Relaxed structures from a DFT study of an uncharged 180° domain wall in an NbOI2-type monolayer of NbOCl2

They can include metastable forms, forms that only their symmetry keeps from distorting, and reference structures, such as a clean host or a free molecule. Many lattices were held, and may come from another functional.

A free-standing sheet (8 Cl, 4 Nb and 4 O atoms), relaxed in r2SCAN+rVV10:
16
Lattice="3.8656 0 0 0 13.3604 0 0 0 18" pbc="T T F"
Cl 0.049 0 7.044
Cl 0.049 6.68 7.044
Cl 3.856 3.34 7.322
Cl 0.108 10.02 7.322
Nb 0.148 1.461 9
O 1.969 1.504 9
Nb 0.148 5.219 9
O 1.969 5.176 9
Nb 3.816 8.142 9
O 1.995 8.184 9
O 1.995 11.856 9
Nb 3.816 11.899 9
Cl 3.856 3.34 10.678
Cl 0.108 10.02 10.678
Cl 0.049 0 10.956
Cl 0.049 6.68 10.956

A free-standing sheet (16 Cl, 8 Nb and 8 O atoms), relaxed in r2SCAN+rVV10:
32
Lattice="3.8656 0 0 0 26.7207 0 0 0 18" pbc="T T F"
Cl 0.049 0 7.044
Cl 0.016 6.68 7.048
Cl 0.049 13.36 7.044
Cl 0.082 20.041 7.048
Cl 3.856 3.339 7.319
Cl 3.856 10.021 7.319
Cl 0.108 16.699 7.319
Cl 0.108 23.382 7.319
Nb 0.148 1.462 9
O 1.968 1.504 9
Nb 0.149 5.217 9
O 1.966 5.159 9
Nb 0.149 8.144 9
O 1.966 8.202 9
Nb 0.148 11.899 9
O 1.968 11.856 9
Nb 3.816 14.822 9
O 1.996 14.864 9
O 1.998 18.519 9
Nb 3.815 18.577 9
Nb 3.815 21.504 9
O 1.998 21.562 9
O 1.996 25.217 9
Nb 3.816 25.259 9
Cl 3.856 3.339 10.681
Cl 3.856 10.021 10.681
Cl 0.108 16.699 10.681
Cl 0.108 23.382 10.681
Cl 0.049 0 10.956
Cl 0.016 6.68 10.952
Cl 0.049 13.36 10.956
Cl 0.082 20.041 10.952

A free-standing sheet (16 Cl, 8 Nb and 8 O atoms), relaxed in r2SCAN+rVV10:
32
Lattice="3.8656 0 0 0 26.7207 0 0 0 18" pbc="T T F"
Cl 0.017 0 7.048
Cl 0.017 6.68 7.048
Cl 0.017 13.36 7.048
Cl 0.017 20.041 7.048
Cl 3.858 3.34 7.317
Cl 3.858 10.02 7.317
Cl 3.858 16.7 7.317
Cl 3.858 23.381 7.317
Nb 0.151 1.464 9
O 1.968 1.521 9
Nb 0.151 5.216 9
O 1.968 5.159 9
Nb 0.151 8.144 9
O 1.968 8.201 9
O 1.968 11.839 9
Nb 0.151 11.897 9
Nb 0.151 14.824 9
O 1.968 14.881 9
O 1.968 18.519 9
Nb 0.151 18.577 9
Nb 0.151 21.504 9
O 1.968 21.562 9
O 1.968 25.2 9
Nb 0.151 25.257 9
Cl 3.858 3.34 10.683
Cl 3.858 10.02 10.683
Cl 3.858 16.7 10.683
Cl 3.858 23.381 10.683
Cl 0.017 0 10.952
Cl 0.017 6.68 10.952
Cl 0.017 13.36 10.952
Cl 0.017 20.041 10.952

A free-standing sheet (16 Cl, 8 Nb and 8 O atoms), relaxed in r2SCAN+rVV10:
32
Lattice="3.8656 0 0 0 26.7207 0 0 0 18" pbc="T T F"
Cl 0.021 0 7.048
Cl 0.077 6.68 7.048
Cl 0.077 13.361 7.048
Cl 0.021 20.04 7.048
Cl 0.049 3.34 7.317
Cl 0.053 10.02 7.317
Cl 0.049 16.7 7.317
Cl 0.045 23.381 7.317
O 1.939 1.522 9
Nb 3.756 1.464 9
Nb 0.208 5.216 9
O 2.025 5.158 9
Nb 0.211 8.144 9
O 2.028 8.201 9
O 2.028 11.84 9
Nb 0.211 11.897 9
Nb 0.208 14.824 9
O 2.025 14.882 9
O 1.939 18.519 9
Nb 3.756 18.577 9
Nb 3.753 21.504 9
O 1.936 21.561 9
O 1.936 25.2 9
Nb 3.753 25.257 9
Cl 0.049 3.34 10.683
Cl 0.053 10.02 10.683
Cl 0.049 16.7 10.683
Cl 0.045 23.381 10.683
Cl 0.021 0 10.952
Cl 0.077 6.68 10.952
Cl 0.077 13.361 10.952
Cl 0.021 20.04 10.952

A free-standing sheet (8 Cl, 4 Nb and 4 O atoms), relaxed in PBEsol:
16
Lattice="3.8683 0 0 0 13.3007 0 0 0 18" pbc="T T F"
Cl 0.049 0 7.063
Cl 0.049 6.65 7.063
Cl 3.858 3.325 7.335
Cl 0.108 9.976 7.335
Nb 0.152 1.461 9
O 1.975 1.5 9
Nb 0.152 5.189 9
O 1.975 5.15 9
Nb 3.815 8.111 9
O 1.992 8.15 9
O 1.992 11.801 9
Nb 3.815 11.84 9
Cl 3.858 3.325 10.665
Cl 0.108 9.976 10.665
Cl 0.049 0 10.937
Cl 0.049 6.65 10.937

A free-standing sheet (16 Cl, 8 Nb and 8 O atoms), relaxed in PBEsol:
32
Lattice="3.8683 0 0 0 26.6015 0 0 0 18" pbc="T T F"
Cl 0.049 0 7.063
Cl 0.02 6.65 7.068
Cl 0.049 13.301 7.063
Cl 0.079 19.951 7.068
Cl 3.859 3.324 7.332
Cl 3.859 9.977 7.332
Cl 0.108 16.625 7.332
Cl 0.108 23.277 7.332
Nb 0.152 1.461 9
O 1.975 1.5 9
O 1.974 5.132 9
Nb 0.155 5.187 9
Nb 0.155 8.114 9
O 1.974 8.169 9
Nb 0.152 11.839 9
O 1.975 11.801 9
O 1.992 14.801 9
Nb 3.815 14.762 9
O 1.993 18.432 9
Nb 3.812 18.488 9
Nb 3.812 21.414 9
O 1.993 21.47 9
O 1.992 25.101 9
Nb 3.815 25.14 9
Cl 3.859 3.324 10.668
Cl 3.859 9.977 10.668
Cl 0.108 16.625 10.668
Cl 0.108 23.277 10.668
Cl 0.049 0 10.937
Cl 0.02 6.65 10.932
Cl 0.049 13.301 10.937
Cl 0.079 19.951 10.932

A free-standing sheet (16 Cl, 8 Nb and 8 O atoms), relaxed in PBEsol:
32
Lattice="3.8683 0 0 0 26.6015 0 0 0 18" pbc="T T F"
Cl 0.017 0 7.068
Cl 0.017 6.65 7.068
Cl 0.017 13.301 7.068
Cl 0.017 19.951 7.068
Cl 3.858 3.325 7.33
Cl 3.858 9.976 7.33
Cl 3.858 16.626 7.33
Cl 3.858 23.276 7.33
Nb 0.153 1.464 9
O 1.972 1.519 9
O 1.972 5.132 9
Nb 0.153 5.187 9
Nb 0.153 8.114 9
O 1.972 8.169 9
Nb 0.153 11.837 9
O 1.972 11.782 9
Nb 0.153 14.765 9
O 1.972 14.819 9
O 1.972 18.433 9
Nb 0.153 18.487 9
Nb 0.153 21.415 9
O 1.972 21.47 9
Nb 0.153 25.138 9
O 1.972 25.083 9
Cl 3.858 3.325 10.67
Cl 3.858 9.976 10.67
Cl 3.858 16.626 10.67
Cl 3.858 23.276 10.67
Cl 0.017 0 10.932
Cl 0.017 6.65 10.932
Cl 0.017 13.301 10.932
Cl 0.017 19.951 10.932

A free-standing sheet (16 Cl, 8 Nb and 8 O atoms), relaxed in PBEsol:
32
Lattice="3.8683 0 0 0 26.6015 0 0 0 18" pbc="T T F"
Cl 0.022 0 7.068
Cl 0.076 6.65 7.068
Cl 0.076 13.301 7.068
Cl 0.022 19.951 7.068
Cl 0.049 3.325 7.33
Cl 0.049 9.976 7.33
Cl 0.049 16.626 7.33
Cl 0.049 23.276 7.33
O 1.938 1.519 9
Nb 3.759 1.463 9
O 2.028 5.132 9
Nb 0.208 5.187 9
Nb 0.212 8.114 9
O 2.032 8.169 9
Nb 0.212 11.837 9
O 2.032 11.782 9
Nb 0.208 14.764 9
O 2.028 14.82 9
O 1.938 18.432 9
Nb 3.759 18.488 9
Nb 3.755 21.415 9
O 1.935 21.469 9
O 1.935 25.083 9
Nb 3.755 25.138 9
Cl 0.049 3.325 10.67
Cl 0.049 9.976 10.67
Cl 0.049 16.626 10.67
Cl 0.049 23.276 10.67
Cl 0.022 0 10.932
Cl 0.076 6.65 10.932
Cl 0.076 13.301 10.932
Cl 0.022 19.951 10.932

A free-standing sheet (8 Cl, 4 Nb and 4 O atoms), relaxed in LDA:
16
Lattice="3.8211 0 0 0 13.1809 0 0 0 18" pbc="T T F"
Cl 0.049 0 7.075
Cl 0.049 6.59 7.075
Cl 0.018 3.295 7.331
Cl 0.08 9.886 7.331
Nb 0.102 1.453 9
O 1.96 1.516 9
Nb 0.102 5.137 9
O 1.96 5.075 9
Nb 3.817 8.043 9
O 1.958 8.106 9
O 1.958 11.665 9
Nb 3.817 11.728 9
Cl 0.018 3.295 10.669
Cl 0.08 9.886 10.669
Cl 0.049 0 10.925
Cl 0.049 6.59 10.925

A free-standing sheet (16 Cl, 8 Nb and 8 O atoms), relaxed in LDA:
32
Lattice="3.8211 0 0 0 26.3617 0 0 0 18" pbc="T T F"
Cl 0.049 0 7.075
Cl 0.033 6.59 7.076
Cl 0.049 13.181 7.075
Cl 0.064 19.771 7.076
Cl 0.018 3.295 7.33
Cl 0.018 9.886 7.33
Cl 0.079 16.476 7.33
Cl 0.079 23.067 7.33
Nb 0.1 1.453 9
O 1.96 1.515 9
Nb 0.111 5.137 9
O 1.962 5.067 9
Nb 0.111 8.044 9
O 1.962 8.114 9
Nb 0.1 11.728 9
O 1.96 11.665 9
Nb 3.818 14.634 9
O 1.959 14.696 9
O 1.957 18.248 9
Nb 3.808 18.318 9
Nb 3.808 21.225 9
O 1.957 21.295 9
O 1.959 24.846 9
Nb 3.818 24.908 9
Cl 0.018 3.295 10.67
Cl 0.018 9.886 10.67
Cl 0.079 16.476 10.67
Cl 0.079 23.067 10.67
Cl 0.049 0 10.925
Cl 0.033 6.59 10.924
Cl 0.049 13.181 10.925
Cl 0.064 19.771 10.924

A free-standing sheet (16 Cl, 8 Nb and 8 O atoms), relaxed in LDA:
32
Lattice="3.8211 0 0 0 26.3617 0 0 0 18" pbc="T T F"
Cl 0.028 0 7.076
Cl 0.028 6.59 7.076
Cl 0.028 13.181 7.076
Cl 0.028 19.771 7.076
Cl 0.012 3.295 7.33
Cl 0.012 9.886 7.33
Cl 0.012 16.476 7.33
Cl 0.012 23.067 7.33
Nb 0.107 1.454 9
O 1.957 1.522 9
Nb 0.107 5.137 9
O 1.957 5.068 9
Nb 0.107 8.044 9
O 1.957 8.113 9
Nb 0.107 11.727 9
O 1.957 11.659 9
Nb 0.107 14.635 9
O 1.957 14.703 9
O 1.957 18.249 9
Nb 0.107 18.318 9
Nb 0.107 21.225 9
O 1.957 21.294 9
O 1.957 24.839 9
Nb 0.107 24.908 9
Cl 0.012 3.295 10.67
Cl 0.012 9.886 10.67
Cl 0.012 16.476 10.67
Cl 0.012 23.067 10.67
Cl 0.028 0 10.924
Cl 0.028 6.59 10.924
Cl 0.028 13.181 10.924
Cl 0.028 19.771 10.924

A free-standing sheet (16 Cl, 8 Nb and 8 O atoms), relaxed in LDA:
32
Lattice="3.8211 0 0 0 26.3617 0 0 0 18" pbc="T T F"
Cl 0.036 0 7.076
Cl 0.061 6.591 7.076
Cl 0.061 13.181 7.076
Cl 0.036 19.771 7.076
Cl 0.049 3.295 7.329
Cl 0.045 9.886 7.33
Cl 0.049 16.476 7.329
Cl 0.052 23.067 7.33
O 1.929 1.523 9
Nb 3.783 1.454 9
Nb 0.135 5.137 9
O 1.989 5.067 9
Nb 0.139 8.044 9
O 1.99 8.113 9
Nb 0.139 11.727 9
O 1.99 11.658 9
Nb 0.135 14.635 9
O 1.989 14.704 9
O 1.929 18.248 9
Nb 3.783 18.318 9
Nb 3.779 21.225 9
O 1.929 21.294 9
O 1.929 24.839 9
Nb 3.779 24.908 9
Cl 0.049 3.295 10.671
Cl 0.045 9.886 10.67
Cl 0.049 16.476 10.671
Cl 0.052 23.067 10.67
Cl 0.036 0 10.924
Cl 0.061 6.591 10.924
Cl 0.061 13.181 10.924
Cl 0.036 19.771 10.924
